Relaxed structures: Cmcm InVO4(010) on R-3m YOF(01-12)

2 cells of InVO4(010) on 3 of YOF(01-12), with [001] along [01-1-1]; the film is strained by +0.4% and −1.2% in the plane and +0.5% along its normal. The learned potential PET-MAD placed the film on the substrate, for up to three pairs of terminations. DFT then relaxed up to 6 Å on each side of the interface, with the rest of the substrate held and the rest of the film rigid, and the same atoms of each slab alone.

The interface (36 F, 20 In, 116 O, 20 V and 36 Y atoms), relaxed in r2SCAN+rVV10:
228
Lattice="0 6.6469 0 -11.3581 0 0 0 0 53.76" pbc="T T F"
F -9.465 1.251 7.045
F -5.679 1.251 7.045
F -1.893 1.251 7.045
O -11.356 4.604 7.186
O -7.57 4.604 7.186
O -3.784 4.604 7.186
Y -11.355 2.542 7.933
Y -7.569 2.542 7.933
Y -3.783 2.542 7.933
Y -9.464 5.513 7.948
Y -5.678 5.513 7.948
Y -1.892 5.513 7.948
F -7.572 0.275 8.663
F -3.786 0.275 8.663
F 0 0.275 8.663
O -9.463 3.366 8.773
O -5.677 3.366 8.773
O -1.891 3.366 8.773
O -9.464 5.735 10.202
O -5.678 5.735 10.202
O -1.892 5.735 10.202
F -11.355 2.275 10.286
F -7.569 2.275 10.286
F -3.783 2.275 10.286
Y -9.465 3.607 10.989
Y -5.679 3.607 10.989
Y -1.893 3.607 10.989
Y -7.572 6.623 11.063
Y -3.786 6.623 11.063
Y 0 6.623 11.063
F -9.464 1.315 11.759
F -5.679 1.315 11.759
F -1.893 1.315 11.759
O -7.572 4.492 11.836
O -3.786 4.492 11.836
O 0 4.492 11.836
O -7.572 0.181 13.333
O -3.786 0.181 13.333
O 0 0.181 13.333
F -9.465 3.334 13.392
F -5.679 3.334 13.392
F -1.893 3.334 13.392
Y -7.572 4.681 14.08
Y -3.786 4.681 14.08
Y 0 4.681 14.08
Y -9.465 1.065 14.182
Y -5.679 1.065 14.182
Y -1.893 1.065 14.182
F -7.572 2.412 14.87
F -3.786 2.412 14.87
F 0 2.412 14.87
O -9.465 5.566 14.93
O -5.679 5.566 14.93
O -1.893 5.566 14.93
O -9.465 1.259 16.429
O -5.679 1.259 16.429
O -1.893 1.259 16.429
F -7.572 4.412 16.489
F -3.786 4.412 16.489
F 0 4.412 16.489
Y -9.465 5.76 17.177
Y -5.679 5.76 17.177
Y -1.893 5.76 17.177
Y -7.572 2.143 17.279
Y -3.786 2.143 17.279
Y 0 2.143 17.279
F -9.465 3.491 17.967
F -5.679 3.491 17.967
F -1.893 3.491 17.967
O -7.572 6.644 18.026
O -3.786 6.644 18.026
O 0 6.644 18.026
O -0.02 2.326 19.516
O -3.785 2.379 19.516
O -7.556 2.307 19.55
F -9.439 5.463 19.582
F -5.687 5.49 19.573
F -1.902 5.509 19.592
Y -3.792 0.217 20.249
Y -7.562 0.177 20.303
Y -0.02 0.173 20.287
Y -9.477 3.179 20.344
Y -5.666 3.196 20.405
Y -1.892 3.275 20.364
F -11.333 4.545 21.045
O -9.522 1.003 21.138
O -1.925 1.151 21.101
F -7.523 4.538 21.1
F -3.825 4.669 21.106
O -5.605 1.05 21.166
O -9.444 3.377 22.506
O -5.589 3.383 22.649
O -1.947 3.553 22.632
F -7.493 6.604 22.631
F -0.51 6.317 22.792
F -3.622 6.538 23.027
Y -1.857 1.421 23.287
Y -9.403 1.292 23.43
Y -7.642 4.264 23.415
Y -5.725 1.228 23.528
Y -11.225 4.222 23.491
Y -3.879 4.341 23.479
F -9.51 5.728 23.764
O -0.022 2.093 24.052
O -7.525 2.218 24.075
F -5.889 5.572 24.243
O -3.611 2.242 24.414
O -9.478 3.792 25.304
F -1.054 4.818 25.355
O -9.374 1.114 25.842
O -5.324 1.363 25.789
O -4.1 4.283 25.77
V -4.003 2.682 26.18
V -9.431 2.621 26.47
O -2.352 2.481 26.97
O -10.995 2.684 27.389
O -7.908 2.823 27.393
In -1.045 4.29 27.385
In -6.51 1.143 27.467
In -0.926 1.012 27.638
O -5.106 2.885 27.649
O -2.31 6.02 27.642
O -10.95 5.98 27.667
O -7.924 6.04 27.677
In -6.538 4.399 27.795
O -5.23 6.041 27.81
V -9.444 6.023 28.637
V -3.743 6.025 28.72
O -1.013 3.955 29.535
O -9.482 0.72 29.612
O -6.645 1.395 29.602
O -9.45 4.687 29.622
O -3.734 0.745 29.659
O -0.968 1.243 29.728
O -3.739 4.671 29.674
O -6.65 4.184 29.863
V -6.636 2.704 30.617
V -0.965 2.669 30.582
O -10.855 2.683 31.582
O -8.096 2.681 31.583
O -5.176 2.683 31.582
O -2.417 2.681 31.583
In -9.476 1.02 31.771
In -3.797 1.02 31.771
In -9.475 4.344 31.771
In -3.796 4.344 31.771
O -10.854 6.006 31.963
O -8.095 6.006 31.955
O -5.175 6.006 31.963
O -2.416 6.006 31.955
V -6.637 6.006 32.955
V -0.958 6.006 32.955
O -6.639 0.733 33.898
O -0.96 0.733 33.898
O -9.476 1.309 33.886
O -3.797 1.309 33.886
O -9.476 4.056 33.886
O -3.797 4.056 33.886
O -6.639 4.632 33.898
O -0.96 4.632 33.898
V -9.476 2.682 34.83
V -3.797 2.682 34.83
O -10.936 2.681 35.826
O -8.016 2.683 35.825
O -5.257 2.681 35.826
O -2.337 2.683 35.825
In -6.637 1.02 36.014
In -0.957 1.02 36.014
In -6.636 4.344 36.014
In -0.957 4.344 36.014
O -10.934 6.006 36.198
O -8.015 6.006 36.206
O -5.255 6.006 36.198
O -2.336 6.006 36.206
V -9.477 6.006 37.198
V -3.798 6.006 37.198
O -9.479 0.733 38.141
O -3.799 0.733 38.141
O -6.636 1.309 38.129
O -0.957 1.309 38.129
O -6.637 4.056 38.129
O -0.958 4.056 38.129
O -9.478 4.632 38.141
O -3.799 4.632 38.141
V -6.636 2.682 39.072
V -0.957 2.682 39.072
O -10.855 2.683 40.067
O -8.096 2.681 40.069
O -5.176 2.683 40.067
O -2.417 2.681 40.069
In -9.476 1.02 40.256
In -3.797 1.02 40.256
In -9.475 4.344 40.256
In -3.796 4.344 40.256
O -10.854 6.006 40.449
O -8.095 6.006 40.44
O -5.175 6.006 40.449
O -2.416 6.006 40.44
V -6.637 6.007 41.415
V -0.958 6.007 41.415
O -6.64 0.75 42.319
O -0.961 0.75 42.319
O -6.639 4.617 42.317
O -0.96 4.617 42.317
O -9.479 1.344 42.413
O -3.8 1.344 42.413
O -9.479 4.023 42.414
O -3.8 4.023 42.414
V -9.482 2.683 43.389
V -3.803 2.683 43.389
In -6.646 0.98 44.425
In -0.967 0.98 44.425
O -10.991 2.681 44.367
O -7.976 2.683 44.37
O -5.311 2.681 44.367
O -2.297 2.683 44.37
In -6.644 4.387 44.423
In -0.965 4.387 44.423
O -11.017 6.009 44.734
O -7.954 6.006 44.721
O -5.338 6.009 44.734
O -2.275 6.006 44.721
V -9.48 6.003 45.785
V -3.801 6.003 45.785
O -9.473 0.69 46.688
O -3.794 0.69 46.688
O -9.477 4.656 46.668
O -3.798 4.656 46.668

The strained slab of Cmcm InVO4(010) alone (20 In, 80 O and 20 V atoms), relaxed in r2SCAN+rVV10:
120
Lattice="0 6.6469 0 -11.3581 0 0 0 0 34.56" pbc="T T F"
O -9.699 1.536 6.6
O -4.023 3.836 6.607
O -4.911 1.322 7.197
O -10.588 4.047 7.198
V -9.701 2.669 7.709
V -4.023 2.698 7.712
O -2.236 2.537 8.323
O -7.915 2.829 8.323
In -6.476 1.21 8.673
In -0.796 4.155 8.673
O -2.348 5.829 8.886
O -8.026 6.183 8.886
O -10.854 2.223 8.978
O -5.175 3.14 8.983
In -1.1 0.896 9.056
In -6.778 4.468 9.057
O -11.014 5.979 9.092
O -5.335 6.032 9.091
V -3.8 5.936 9.955
V -9.479 6.076 9.955
O -6.664 1.48 10.798
O -0.985 3.882 10.798
O -3.719 0.664 10.894
O -9.397 4.7 10.894
O -9.478 0.737 10.963
O -3.799 4.628 10.963
O -1.025 1.148 11.144
O -6.705 4.215 11.146
V -0.967 2.63 11.887
V -6.646 2.733 11.887
O -10.86 2.682 12.87
O -8.101 2.68 12.871
O -5.181 2.682 12.87
O -2.422 2.68 12.871
In -9.481 1.019 13.059
In -3.801 1.019 13.059
In -9.48 4.343 13.059
In -3.801 4.343 13.059
O -8.099 6.004 13.243
O -2.42 6.004 13.243
O -10.859 6.005 13.251
O -5.18 6.005 13.251
V -6.642 6.005 14.243
V -0.963 6.005 14.243
O -6.644 0.732 15.187
O -0.964 0.732 15.187
O -9.48 1.307 15.174
O -3.801 1.307 15.174
O -9.481 4.055 15.174
O -3.802 4.055 15.174
O -6.643 4.631 15.186
O -0.964 4.631 15.186
V -9.48 2.681 16.118
V -3.801 2.681 16.118
O -10.94 2.68 17.114
O -8.02 2.682 17.113
O -5.261 2.68 17.114
O -2.341 2.682 17.113
In -6.641 1.019 17.302
In -0.962 1.019 17.302
In -6.64 4.343 17.302
In -0.961 4.343 17.302
O -10.939 6.004 17.486
O -8.019 6.005 17.494
O -5.26 6.004 17.486
O -2.34 6.005 17.494
V -9.481 6.005 18.486
V -3.802 6.005 18.486
O -9.483 0.732 19.429
O -3.804 0.732 19.429
O -6.641 1.307 19.417
O -0.962 1.307 19.417
O -6.641 4.055 19.417
O -0.962 4.055 19.417
O -9.483 4.631 19.429
O -3.804 4.631 19.429
V -6.641 2.681 20.36
V -0.962 2.681 20.36
O -10.86 2.682 21.355
O -8.101 2.68 21.357
O -5.181 2.682 21.355
O -2.422 2.68 21.357
In -9.481 1.019 21.544
In -3.801 1.019 21.544
In -9.48 4.343 21.544
In -3.801 4.343 21.544
O -10.859 6.005 21.737
O -8.099 6.004 21.728
O -5.18 6.005 21.737
O -2.42 6.004 21.728
V -6.642 6.006 22.703
V -0.962 6.006 22.703
O -6.644 0.749 23.606
O -0.965 0.749 23.606
O -6.643 4.616 23.605
O -0.964 4.616 23.605
O -9.483 1.343 23.701
O -3.804 1.343 23.701
O -9.484 4.022 23.702
O -3.804 4.022 23.702
V -9.487 2.682 24.677
V -3.808 2.682 24.677
In -6.651 0.979 25.713
In -0.972 0.979 25.713
O -10.995 2.68 25.655
O -7.981 2.682 25.658
O -5.316 2.68 25.655
O -2.301 2.682 25.658
In -6.648 4.386 25.711
In -0.969 4.386 25.711
O -11.021 6.007 26.022
O -7.958 6.005 26.009
O -5.342 6.007 26.022
O -2.279 6.005 26.009
V -9.485 6.002 27.073
V -3.806 6.002 27.073
O -9.478 0.689 27.976
O -3.799 0.689 27.976
O -9.482 4.655 27.956
O -3.803 4.655 27.956
